Relaxed structures from a DFT study of the 180° domain wall on (10-10) in wurtzite Al0.574Zn0.213Hf0.213N

They can include metastable forms and reference structures, such as a clean host or a free molecule. Learned potentials proposed many of the starting structures, and made any amorphous part.

The alloy with the wall at one place (62 Al, 23 Hf, 108 N and 23 Zn atoms), relaxed in r2SCAN+rVV10:
216
Lattice="10.1649 0 0.0139 0 9.7266 -0.0061 0.0341 1.607 25.3553" pbc="T T T"
N 2.83 2.283 0.863
N 7.804 5.612 0.908
Zn 4.859 5.694 0.882
N 7.923 8.73 0.892
Al 4.725 8.781 0.907
Hf 4.909 2.341 1.005
N 2.678 5.665 0.972
Zn 9.904 5.651 0.994
Al 9.853 8.753 0.994
N 2.862 8.925 0.994
Al 9.753 2.385 1.058
N 7.74 2.467 1.105
N 0.157 0.737 1.844
Al 2.155 0.66 1.805
Al 7.334 7.164 1.822
N 5.457 7.334 1.804
Hf 2.226 4.008 1.902
N 5.381 4.053 1.911
Al 7.276 4.165 1.946
N 5.368 0.586 1.955
Hf 7.405 0.627 1.985
N 0.198 3.847 1.969
N 0.16 7.316 1.969
Zn 2.154 7.345 1.989
N 2.794 0.741 3.579
N 7.893 4.121 3.735
N 7.807 7.224 3.732
Al 9.769 7.271 3.729
Al 4.692 0.62 3.759
Al 9.852 0.675 3.819
Zn 4.809 4.01 3.838
Al 9.76 3.992 3.769
Hf 4.833 7.198 3.761
N 7.975 0.634 3.886
N 2.715 4.087 3.89
N 2.84 7.142 3.897
N 5.142 2.194 4.605
Zn 7.254 2.386 4.641
N 0.268 5.619 4.576
Hf 2.273 2.312 4.743
N 0.189 2.358 4.694
Al 7.325 5.642 4.69
Al 2.192 5.668 4.744
N 0.126 8.819 4.674
N 5.431 8.91 4.669
Zn 2.151 8.787 4.798
Al 7.325 8.817 4.788
N 5.441 5.586 4.906
Al 9.759 2.278 6.549
N 7.97 5.752 6.511
N 7.921 8.723 6.55
Al 9.805 8.85 6.512
Hf 4.872 2.271 6.606
N 7.885 2.372 6.575
N 2.668 5.572 6.649
Al 4.678 5.677 6.62
Hf 10.01 5.674 6.599
Zn 4.729 8.781 6.628
N 2.742 8.873 6.706
N 2.764 2.345 6.77
N 0.253 0.727 7.351
Hf 7.418 4.042 7.537
N 5.349 4.104 7.514
Al 7.218 7.296 7.541
N 0.359 7.384 7.465
Zn 7.312 0.612 7.593
Al 2.186 0.662 7.569
N 5.343 0.683 7.591
N 0.202 3.838 7.582
Al 2.15 3.95 7.598
N 5.327 7.082 7.618
Al 2.246 7.322 7.583
N 7.79 7.272 9.298
N 2.489 0.723 9.435
Hf 9.934 0.654 9.415
N 2.693 3.952 9.414
N 2.794 7.209 9.404
Zn 9.758 7.207 9.395
Al 4.734 7.254 9.43
Zn 4.654 10.32 9.423
N 7.939 3.87 9.483
Al 9.839 3.937 9.478
Hf 4.755 4.009 9.482
N 7.913 0.682 9.614
N 0.32 5.493 10.238
Al 2.126 2.332 10.345
Al 7.346 2.305 10.35
Al 2.203 5.637 10.316
N 5.364 8.739 10.325
Al 7.216 8.74 10.299
N 5.456 2.334 10.367
N 0.227 2.403 10.428
Zn 7.245 5.692 10.364
Al 2.212 8.78 10.373
N 5.164 5.684 10.474
N 0.315 8.771 10.478
N 2.742 2.403 12.102
N 7.912 8.616 12.11
N 7.857 2.469 12.172
N 2.703 5.579 12.185
Hf 9.865 5.568 12.22
N 2.719 8.735 12.152
Zn 4.731 8.704 12.218
Al 9.831 8.773 12.234
Hf 4.764 2.253 12.274
Al 9.808 2.361 12.27
N 7.843 5.576 12.315
Al 4.65 5.654 12.307
Zn 2.247 10.395 13.039
N 0.315 3.854 13.081
Al 2.221 3.941 13.105
N 5.278 4.028 13.114
Al 7.213 4.02 13.08
Al 2.21 7.214 13.05
Al 7.225 7.163 13.124
N 0.266 7.289 13.147
Hf 7.581 10.363 13.132
N 5.34 7.087 13.229
N 9.961 10.437 13.213
N 5.478 10.382 13.292
N 2.569 3.837 14.91
N 7.301 3.93 14.922
N 2.28 7.158 14.906
Al 0.376 7.21 15.027
N 7.436 7.354 15.01
Al 0.354 10.451 15.048
Zn 0.509 3.937 15.127
Al 5.37 4.002 15.061
Al 5.539 7.152 15.093
Al 5.531 10.404 15.148
N 2.258 10.527 15.056
N 7.463 10.382 15.201
Al 2.97 2.357 15.876
Zn 2.984 5.522 15.936
N 4.99 5.588 15.883
Zn 8 5.602 15.857
N 10.019 5.662 15.866
Hf 2.886 8.767 15.877
N 4.947 2.279 15.998
Hf 7.985 2.425 16.048
N 4.951 8.823 15.986
Al 8.098 8.777 15.979
N 10.016 8.826 15.968
N 9.997 2.231 16.089
N 2.342 2.356 17.749
Zn 5.534 5.498 17.749
Al 5.483 2.293 17.848
Hf 0.259 5.559 17.825
N 2.23 8.728 17.81
Al 0.32 8.782 17.828
Al 5.571 8.828 17.793
N 7.468 8.96 17.757
Al 0.433 2.251 17.855
N 7.703 5.302 17.919
N 2.302 5.49 17.888
N 7.389 2.269 18.03
N 4.804 3.791 18.704
Al 2.933 3.961 18.668
N 5.259 7.265 18.691
N 9.84 7.304 18.737
Hf 2.902 10.362 18.73
Zn 3.152 7.05 18.848
Hf 7.699 7.131 18.826
N 4.966 10.394 18.779
Al 8.068 10.396 18.802
N 10.022 10.392 18.788
N 9.998 3.724 18.863
Al 8.105 3.803 18.882
Al 0.43 3.888 20.627
N 2.386 3.909 20.553
Hf 5.51 3.96 20.606
Al 0.332 10.298 20.625
Al 5.588 10.318 20.638
N 7.487 10.352 20.631
N 7.546 3.78 20.672
Zn 0.442 7.185 20.674
N 2.46 7.189 20.749
Zn 5.447 7.241 20.723
N 2.256 10.295 20.663
N 7.497 7.231 20.807
Al 8.09 2.201 21.501
N 10.049 2.233 21.51
N 4.736 5.517 21.545
Al 2.866 5.573 21.531
N 4.979 2.189 21.615
Hf 2.916 2.251 21.605
N 10.176 5.36 21.642
Zn 8.193 5.567 21.59
Al 2.997 8.732 21.582
Al 8.063 8.763 21.641
N 9.915 8.894 21.655
N 4.871 8.963 21.658
N 7.567 2.174 23.349
Zn 5.522 5.747 23.325
N 2.254 8.905 23.3
Al 5.593 2.16 23.437
N 2.338 5.401 23.425
Al 0.394 5.559 23.425
Al 0.385 8.788 23.385
Al 5.546 8.85 23.436
Hf 0.284 2.328 23.524
N 2.328 2.439 23.535
N 7.514 5.744 23.501
N 7.465 8.787 23.462
N 4.84 7.342 24.242
N 5.139 3.801 24.307
Al 3.083 3.947 24.304
Hf 2.839 7.237 24.32
N 10.079 7.182 24.256
Hf 7.722 4.03 24.369
Al 8.127 7.252 24.387
Al 8.003 10.304 24.358
N 9.959 10.313 24.437
Zn 2.957 10.388 24.389
N 5.12 10.419 24.406
N 9.863 4.049 24.518

The alloy with the wall at one place (62 Al, 23 Hf, 108 N and 23 Zn atoms), relaxed in r2SCAN+rVV10:
216
Lattice="10.1649 0 0 0 9.7266 0 -0.14 1.5317 25.3596" pbc="T T T"
N 2.843 2.322 0.803
N 7.765 8.777 0.803
N 7.782 2.467 0.944
N 2.746 8.702 0.884
Al 4.777 2.288 0.954
Al 9.667 2.408 0.972
Al 4.73 5.567 1.01
Al 9.84 5.601 0.974
N 2.835 5.66 0.993
Zn 9.861 8.809 0.994
Al 4.638 8.883 1.025
N 7.916 5.491 1.053
N 0.142 0.867 1.703
Zn 2.178 0.683 1.766
N 5.198 0.711 1.806
Zn 7.196 0.712 1.847
Hf 2.224 3.891 1.81
Al 2.16 7.241 1.827
Al 7.18 3.934 1.876
N 0.156 3.993 1.862
N 5.267 3.964 1.897
N 5.231 7.194 1.897
Hf 7.289 7.24 1.912
N 0.252 7.078 1.994
Hf 10.119 0.692 3.692
Zn 4.557 0.754 3.69
N 2.89 3.881 3.742
Al 9.695 4.011 3.693
N 7.798 4.093 3.679
N 2.817 7.247 3.704
Al 4.729 7.198 3.731
N 7.998 0.488 3.817
N 2.415 0.612 3.79
Al 4.796 3.901 3.755
Al 9.805 7.127 3.803
N 7.908 7.133 3.897
N 5.345 2.388 4.629
N -0.023 2.487 4.593
N 5.423 8.712 4.552
Hf 7.375 2.268 4.687
N 0.165 5.515 4.69
Hf 2.229 5.514 4.654
N 5.259 5.575 4.689
Al 7.206 5.565 4.712
Al 7.309 8.742 4.692
Al 2.157 8.773 4.657
Zn 2.132 2.277 4.82
N 0.275 8.572 4.801
N 7.802 5.517 6.537
Al 9.693 5.471 6.521
N 7.795 8.631 6.54
Al 9.702 8.75 6.542
N 2.77 8.861 6.489
Hf 4.868 8.852 6.507
Zn 9.797 2.317 6.641
Zn 4.649 2.409 6.571
N 7.808 2.433 6.631
N 2.868 5.408 6.598
Al 4.795 5.449 6.578
N 2.61 2.307 6.746
Al 2.087 0.689 7.437
Zn 7.303 0.727 7.441
N 0.174 7.095 7.391
Al 7.25 7.077 7.413
N 0.186 0.484 7.5
N 5.258 0.748 7.453
Al 2.066 3.885 7.477
Al 7.238 3.924 7.51
N 0.179 4.086 7.514
N 5.256 7.056 7.537
Hf 2.261 7.153 7.471
N 5.363 4.044 7.554
N 2.15 4.047 9.329
N 7.483 7.067 9.334
Al 0.239 0.707 9.375
Zn 5.343 0.82 9.377
Al 0.247 3.936 9.39
N 7.377 3.929 9.433
Al 5.439 3.977 9.413
Al 5.398 7.069 9.41
N 2.189 10.275 9.374
N 7.448 0.848 9.459
Hf 0.066 7.123 9.472
N 2.123 7.266 9.473
N 9.901 2.321 10.162
Hf 2.799 2.369 10.227
Al 8.012 2.391 10.325
N 4.798 2.472 10.274
N 4.939 5.564 10.333
N 4.795 8.655 10.254
Al 2.841 8.785 10.281
Hf 7.755 8.9 10.338
Al 7.863 5.43 10.358
Zn 2.891 5.533 10.414
N 9.773 5.417 10.468
N 9.832 8.897 10.479
N 2.183 2.441 12.137
N 7.554 2.339 12.195
Zn 0.169 2.42 12.18
Zn 5.481 2.406 12.16
Al 5.344 5.505 12.157
N 7.281 5.482 12.172
N 2.151 5.645 12.234
N 2.327 8.742 12.159
Al 0.328 5.492 12.279
Al 0.348 8.794 12.284
Hf 5.153 8.869 12.267
N 7.236 8.965 12.35
N 4.827 4.038 13.089
Al 2.795 7.069 13.139
N 9.895 7.195 13.149
N 4.613 0.827 13.194
Al 8.03 0.832 13.209
Hf 2.603 0.85 13.205
Al 7.948 3.91 13.164
Zn 2.8 4.036 13.231
N 4.779 7.07 13.183
Hf 7.853 7.158 13.2
N 9.962 10.303 13.238
N 9.808 4.075 13.257
N 2.135 7.139 14.881
Hf 5.267 3.927 15.035
N 7.364 3.941 15.013
Al 0.307 3.97 15.011
Al 0.275 7.115 15.041
Al 5.33 7.092 15.04
N 7.454 10.53 14.98
N 7.256 7.053 15.098
Al 0.167 10.425 15.082
Zn 5.439 10.45 15.071
N 2.165 3.818 15.155
N 2.082 10.565 15.213
N 4.67 8.67 15.825
N 9.79 2.339 15.907
Al 7.883 2.351 15.919
N 4.774 5.625 15.945
Zn 7.966 8.811 15.922
Al 7.922 5.509 16.035
N 9.852 5.554 15.951
Hf 2.621 8.744 15.985
N -0.049 8.765 16.007
N 4.664 2.271 16.137
Al 2.793 2.366 16.089
Zn 2.779 5.494 16.076
N 7.299 2.361 17.788
N 7.346 5.44 17.77
Al 0.278 5.547 17.796
Hf 5.252 8.658 17.806
N 7.274 8.744 17.82
Hf 0.22 2.346 17.873
N 2.252 2.299 17.948
Al 5.312 2.37 17.872
Zn 5.349 5.466 17.899
Al 0.312 8.696 17.863
N 2.154 5.495 18.024
N 2.257 8.755 18.039
N 9.946 7.135 18.649
N 9.738 4.03 18.716
N 4.707 10.463 18.724
Al 7.822 4.004 18.789
Zn 7.868 7.031 18.784
N 4.615 7.108 18.846
Al 2.77 10.417 18.846
Hf 7.849 10.366 18.801
N 4.72 3.781 18.892
Al 2.855 3.951 18.889
Al 2.757 7.04 18.922
N 9.925 10.26 18.855
Zn 0.309 3.89 20.648
N 7.206 3.974 20.565
N 2.315 3.886 20.689
Al 5.304 3.964 20.689
Zn 5.456 7.017 20.678
Hf 0.037 7.069 20.672
N 2.137 7.109 20.747
N 7.22 10.264 20.717
Al 0.345 10.368 20.725
N 2.289 10.397 20.688
Hf 5.193 10.416 20.727
N 7.57 7.127 20.823
N 9.88 2.168 21.498
Al 2.784 2.348 21.632
Zn 7.857 2.379 21.611
Al 7.864 5.408 21.584
Al 2.805 5.476 21.628
N 4.659 5.462 21.572
Al 2.7 8.71 21.599
N 4.574 8.714 21.588
Al 7.917 8.767 21.623
N 4.71 2.382 21.745
N 9.758 5.415 21.744
N 9.848 8.859 21.672
N 7.345 5.335 23.373
N 2.115 5.383 23.421
Zn 5.276 5.433 23.435
N 2.204 8.839 23.421
N 7.234 8.884 23.372
Hf 0.147 2.308 23.47
N 2.215 2.269 23.465
Al 0.207 5.493 23.523
Al 0.273 8.747 23.517
Hf 5.161 8.777 23.537
Al 5.363 2.337 23.576
N 7.271 2.267 23.576
Al 2.867 3.888 24.308
N 9.772 10.276 24.305
Al 7.866 10.407 24.346
N 4.749 3.826 24.443
Al 7.75 3.866 24.419
Hf 7.567 7.046 24.359
Zn 2.488 7.079 24.363
N 9.827 7.155 24.4
Al 2.718 10.399 24.395
N 9.705 4.011 24.458
N 4.655 10.501 24.451
N 5.282 7.122 24.646

The alloy with the wall at one place (62 Al, 23 Hf, 108 N and 23 Zn atoms), relaxed in r2SCAN+rVV10:
216
Lattice="10.1649 0 0 0 9.7266 0 -0.14 1.5317 25.3596" pbc="T T T"
N 2.849 2.326 0.807
N 7.771 8.78 0.813
N 2.75 8.705 0.887
Al 4.782 2.29 0.961
Al 9.673 2.412 0.977
N 7.787 2.47 0.951
Al 4.736 5.569 1.018
Al 9.845 5.603 0.981
N 2.84 5.663 0.999
Zn 9.866 8.81 1.001
Al 4.642 8.886 1.03
N 7.921 5.495 1.062
N 0.145 0.87 1.708
Zn 2.182 0.687 1.767
N 5.203 0.713 1.813
Hf 2.232 3.895 1.819
Al 2.166 7.245 1.834
Zn 7.202 0.716 1.859
Al 7.186 3.938 1.885
N 0.163 3.997 1.869
N 5.273 3.967 1.905
N 5.237 7.199 1.903
Hf 7.295 7.244 1.924
N 0.257 7.079 2.005
Hf 10.127 0.701 3.698
Zn 4.563 0.761 3.697
N 2.901 3.892 3.749
Al 9.7 4.021 3.698
N 7.805 4.101 3.687
Al 4.735 7.207 3.736
N 2.822 7.258 3.705
N 8.004 0.495 3.833
N 2.417 0.623 3.788
Al 4.806 3.908 3.764
Al 9.809 7.135 3.815
N 7.915 7.142 3.909
N 5.356 2.393 4.637
N -0.02 2.498 4.6
N 5.428 8.716 4.565
Hf 7.389 2.277 4.703
N 0.168 5.519 4.706
Hf 2.235 5.527 4.659
N 5.273 5.587 4.691
Al 7.221 5.574 4.727
Al 7.315 8.749 4.712
Al 2.165 8.785 4.662
Zn 2.14 2.286 4.822
N 0.279 8.585 4.808
Al 9.711 5.468 6.536
Al 9.698 8.771 6.544
N 2.776 8.878 6.482
Hf 4.87 8.858 6.517
Zn 4.656 2.409 6.566
Zn 9.837 2.353 6.63
N 7.834 2.453 6.647
N 2.879 5.453 6.593
Al 4.808 5.48 6.571
N 7.811 5.521 6.554
N 7.79 8.636 6.565
N 2.6 2.322 6.739
N 0.183 7.114 7.391
Al 7.228 7.077 7.45
N 0.201 0.499 7.527
Al 2.086 0.71 7.472
N 5.306 0.752 7.467
Zn 7.28 0.765 7.491
Al 2.128 3.906 7.531
Al 7.221 3.93 7.541
Hf 2.238 7.181 7.477
N 0.25 4.122 7.598
N 5.374 4.066 7.556
N 5.265 7.07 7.579
N 2.864 4.035 9.243
N 2.606 0.562 9.315
Zn 4.66 0.8 9.295
Al 9.805 0.772 9.306
Al 9.729 3.911 9.344
Al 4.752 3.987 9.309
N 7.816 7.05 9.31
N 7.926 0.852 9.436
N 7.827 3.952 9.365
Al 4.671 7.097 9.402
Hf 9.872 7.084 9.401
N 2.715 7.285 9.427
N 0.206 2.345 10.154
Hf 2.249 2.367 10.235
N 5.307 2.44 10.189
Hf 7.275 8.873 10.211
Al 7.183 2.39 10.293
Al 7.19 5.447 10.286
N 5.296 5.58 10.316
N 5.254 8.687 10.272
Al 2.104 8.827 10.316
N 0.108 5.414 10.414
Zn 2.177 5.503 10.386
N 0.133 8.865 10.386
N 7.685 2.337 12.138
Zn 4.759 2.371 12.092
N 7.836 5.404 12.089
Al 4.669 5.546 12.137
N 2.726 2.37 12.186
Zn 9.711 2.403 12.169
Al 9.747 5.397 12.213
N 2.825 5.715 12.228
N 2.577 8.737 12.185
Hf 4.684 8.751 12.231
N 7.824 8.946 12.196
Al 9.75 8.866 12.213
N 5.314 4.059 12.996
Al 1.965 7.091 13.04
Al 7.24 0.83 13.126
Al 7.205 3.88 13.058
Zn 2.202 4.056 13.144
N 5.417 7.072 13.13
N 10.06 7.158 13.068
N 5.34 10.4 13.122
N 0.119 4.004 13.224
Hf 7.527 7.116 13.156
N 0.071 10.346 13.192
Hf 2.085 10.522 13.211
N 2.031 7.095 14.877
N 7.756 10.492 14.945
Al 0.385 3.941 15.044
N 7.256 3.922 15.013
Hf 5.093 3.95 15.015
Al 9.736 10.4 15.001
Al 0.161 7.099 15.065
Al 5.428 7.088 15.06
Zn 5.213 10.396 15.093
N 2.308 3.809 15.188
N 7.361 7.02 15.154
N 2.349 10.52 15.188
N 4.678 8.612 15.822
Al 7.857 2.392 15.906
N 9.799 2.365 15.905
N 4.771 5.662 15.943
Al 7.919 5.438 16.034
N 9.847 5.497 15.96
Hf 2.592 8.696 15.954
Zn 7.905 8.734 15.99
N 10.074 8.779 15.994
Al 2.848 2.316 16.108
Zn 2.766 5.54 16.076
N 4.741 2.252 16.155
N 7.32 2.339 17.794
N 7.346 5.408 17.777
Al 0.276 5.527 17.802
Hf 5.217 8.645 17.82
Al 0.311 8.695 17.847
Hf 0.226 2.324 17.86
N 2.261 2.285 17.945
Al 5.345 2.361 17.894
Zn 5.354 5.458 17.906
N 7.236 8.723 17.86
N 2.152 5.487 18.026
N 2.261 8.748 18.026
N 9.946 7.128 18.637
N 9.75 4.006 18.724
N 4.706 10.459 18.737
Al 7.837 3.984 18.802
Zn 7.866 7.003 18.786
Hf 7.851 10.347 18.814
Al 2.768 10.406 18.847
N 4.724 3.774 18.892
Al 2.857 3.94 18.886
Al 2.746 7.033 18.925
N 4.606 7.09 18.86
N 9.926 10.245 18.857
N 7.21 3.963 20.574
Zn 0.315 3.88 20.653
N 2.321 3.88 20.688
Al 5.306 3.958 20.694
Zn 5.457 7.011 20.687
Hf 0.033 7.065 20.667
N 7.223 10.261 20.73
Al 0.347 10.361 20.729
N 2.29 10.389 20.691
Hf 5.195 10.409 20.737
N 2.134 7.105 20.75
N 7.574 7.12 20.826
N 9.885 2.16 21.506
Al 2.786 2.343 21.635
Zn 7.862 2.371 21.622
Al 7.867 5.401 21.59
Al 2.806 5.47 21.63
N 4.662 5.455 21.578
Al 2.701 8.703 21.604
N 4.576 8.706 21.596
Al 7.919 8.76 21.632
N 9.763 5.412 21.745
N 9.85 8.852 21.677
N 4.713 2.378 21.751
N 7.349 5.332 23.379
N 2.119 5.38 23.423
Zn 5.28 5.429 23.441
N 2.207 8.836 23.426
N 7.237 8.88 23.38
Hf 0.151 2.304 23.477
N 2.219 2.267 23.469
Al 0.21 5.491 23.525
Al 0.276 8.743 23.521
Hf 5.164 8.773 23.545
Al 5.367 2.334 23.582
N 7.274 2.264 23.585
Al 2.872 3.886 24.312
N 9.776 10.272 24.311
N 4.754 3.823 24.449
Al 7.754 3.864 24.427
Hf 7.571 7.043 24.368
Zn 2.491 7.076 24.37
N 9.831 7.152 24.407
Al 2.723 10.396 24.399
Al 7.869 10.404 24.356
N 9.709 4.01 24.463
N 4.66 10.499 24.456
N 5.286 7.118 24.654

The alloy with the wall at one place (62 Al, 23 Hf, 108 N and 23 Zn atoms), relaxed in r2SCAN+rVV10:
216
Lattice="10.1649 0 0 0 9.7266 0 -0.14 1.5317 25.3596" pbc="T T T"
N 2.841 2.325 0.807
N 7.766 8.779 0.817
N 2.744 8.703 0.887
Al 4.775 2.288 0.959
Al 9.667 2.409 0.977
N 7.781 2.469 0.953
Al 4.73 5.568 1.018
Al 9.838 5.602 0.986
N 2.834 5.661 0.998
Zn 9.86 8.809 1.002
Al 4.636 8.884 1.028
N 7.913 5.495 1.071
N 0.14 0.869 1.711
Zn 2.177 0.684 1.768
N 5.197 0.711 1.812
Hf 2.226 3.893 1.819
Al 2.161 7.242 1.834
Zn 7.196 0.715 1.862
Al 7.181 3.935 1.89
N 0.157 3.994 1.871
N 5.268 3.964 1.905
N 5.232 7.197 1.904
Hf 7.29 7.245 1.93
N 0.253 7.078 2.008
Hf 10.124 0.697 3.7
Zn 4.561 0.757 3.697
N 2.899 3.886 3.749
Al 9.697 4.015 3.7
N 7.802 4.093 3.691
Al 4.733 7.202 3.738
N 2.821 7.253 3.706
N 8.002 0.492 3.837
N 2.414 0.617 3.788
Al 4.804 3.903 3.763
Al 9.808 7.13 3.818
N 7.914 7.137 3.914
N 5.356 2.389 4.638
N -0.023 2.493 4.606
N 5.428 8.711 4.568
Hf 7.388 2.272 4.711
N 0.168 5.513 4.708
Hf 2.234 5.522 4.658
N 5.273 5.582 4.691
Al 7.221 5.568 4.73
Al 7.316 8.744 4.717
Al 2.164 8.78 4.663
Zn 2.139 2.28 4.822
N 0.278 8.581 4.81
Al 9.714 5.46 6.538
Al 9.701 8.762 6.548
N 2.78 8.869 6.483
Hf 4.875 8.85 6.521
Zn 9.839 2.345 6.638
Zn 4.656 2.401 6.566
N 2.882 5.442 6.59
Al 4.812 5.47 6.571
N 7.814 5.512 6.558
N 7.792 8.629 6.569
N 2.6 2.313 6.738
N 7.836 2.442 6.656
N 0.193 7.106 7.387
N 0.204 0.488 7.535
Al 2.089 0.7 7.472
N 5.309 0.747 7.469
Zn 7.283 0.753 7.502
Al 2.129 3.898 7.527
Al 7.228 3.922 7.549
Al 7.231 7.069 7.454
Hf 2.248 7.17 7.477
N 0.251 4.116 7.607
N 5.381 4.057 7.557
N 5.267 7.057 7.58
N 2.872 4.026 9.234
Zn 4.672 0.789 9.297
Al 9.81 0.761 9.315
Al 4.759 3.977 9.306
N 7.825 7.036 9.307
N 2.612 10.276 9.316
N 7.83 3.941 9.38
Al 9.733 3.904 9.357
Al 4.686 7.083 9.404
Hf 9.88 7.069 9.397
N 2.727 7.272 9.428
N 7.931 0.839 9.45
N 0.216 2.335 10.157
Hf 2.26 2.362 10.229
N 5.307 2.434 10.199
Hf 7.324 8.853 10.241
Al 7.185 2.379 10.307
Al 7.205 5.443 10.301
N 5.305 5.563 10.326
N 5.304 8.67 10.254
Al 2.096 8.811 10.305
N 0.109 5.41 10.425
Zn 2.176 5.486 10.386
N 0.119 8.844 10.404
N 7.689 2.32 12.148
Zn 4.779 2.386 12.109
N 7.849 5.449 12.107
Al 4.654 5.485 12.132
N 2.728 2.388 12.182
Zn 9.715 2.376 12.159
Al 9.769 5.446 12.236
N 2.813 5.643 12.223
N 2.598 8.731 12.152
Hf 4.681 8.775 12.188
Al 9.788 8.812 12.267
N 7.843 8.897 12.251
Al 7.261 3.878 13.092
N 5.384 4.051 13.059
N 0.066 7.147 13.127
Al 2.024 7.056 13.071
N 5.35 10.392 13.125
Al 7.245 0.82 13.159
N 0.072 3.996 13.226
Zn 2.074 4.043 13.21
N 5.302 7.073 13.153
Hf 7.357 7.107 13.191
N 0.111 10.33 13.21
Hf 2.117 10.513 13.163
N 2.679 7.082 14.804
Al 4.572 7.033 14.936
Hf 4.738 3.897 15
N 7.753 3.921 14.986
Al 9.697 3.979 14.991
Al 9.742 10.401 15.023
Zn 4.742 10.46 15.033
N 7.859 10.521 14.962
N 2.74 3.83 15.126
N 7.913 7.066 15.11
Al 9.818 7.115 15.105
N 2.637 10.586 15.115
N 5.329 5.633 15.83
N 0.117 2.328 15.863
Al 7.29 2.322 15.913
N 0.059 5.511 15.949
N 4.712 8.634 15.856
N 0.215 8.79 15.943
Zn 7.379 8.82 15.851
Al 2.074 2.387 15.985
Zn 2.152 5.496 15.988
Al 7.241 5.515 15.994
Hf 2.449 8.747 15.954
N 5.414 2.272 16.066
N 7.322 5.42 17.81
Al 0.255 5.547 17.818
Hf 5.15 8.65 17.822
N 7.183 8.72 17.805
Hf 0.077 2.345 17.92
N 2.151 2.3 17.927
N 7.478 2.328 17.875
Al 5.381 2.358 17.906
Zn 5.296 5.455 17.945
Al 0.335 8.697 17.854
N 2.147 5.49 18.045
N 2.291 8.757 18.045
N 9.923 7.153 18.628
N 4.678 10.504 18.712
Al 7.843 4.019 18.831
N 9.736 4.072 18.765
Zn 7.85 7.031 18.756
Hf 7.845 10.28 18.834
Al 2.738 10.45 18.824
N 4.7 3.752 18.874
Al 2.822 3.927 18.861
Al 2.739 7.025 18.932
N 4.587 7.07 18.863
N 9.914 10.206 18.873
N 7.185 3.974 20.587
Zn 0.313 3.893 20.674
N 2.315 3.879 20.683
Al 5.284 3.959 20.692
Zn 5.45 7.012 20.682
Hf 0.01 7.07 20.664
N 7.192 10.256 20.743
Al 0.341 10.353 20.733
N 2.283 10.399 20.683
Hf 5.165 10.417 20.721
N 2.112 7.107 20.753
N 7.567 7.13 20.819
N 9.868 2.159 21.493
Al 2.772 2.345 21.634
Zn 7.842 2.373 21.616
Al 7.85 5.411 21.596
Al 2.791 5.473 21.626
N 4.647 5.458 21.574
Al 2.687 8.705 21.597
N 4.562 8.709 21.585
Al 7.904 8.762 21.644
N 9.837 8.851 21.686
N 4.7 2.378 21.75
N 9.746 5.422 21.754
N 7.336 5.338 23.385
N 2.108 5.381 23.422
Zn 5.267 5.43 23.438
N 2.199 8.838 23.424
N 7.226 8.88 23.389
Hf 0.135 2.305 23.47
N 2.204 2.268 23.468
Al 0.2 5.496 23.53
Al 0.268 8.742 23.527
Hf 5.151 8.774 23.537
Al 5.359 2.334 23.58
N 7.266 2.265 23.586
Al 2.861 3.886 24.311
N 9.768 10.275 24.312
N 4.744 3.823 24.447
Al 7.745 3.866 24.428
Hf 7.558 7.046 24.377
Zn 2.49 7.077 24.367
N 9.82 7.154 24.414
Al 2.712 10.398 24.398
Al 7.86 10.406 24.359
N 9.7 4.009 24.463
N 4.651 10.498 24.453
N 5.271 7.122 24.651
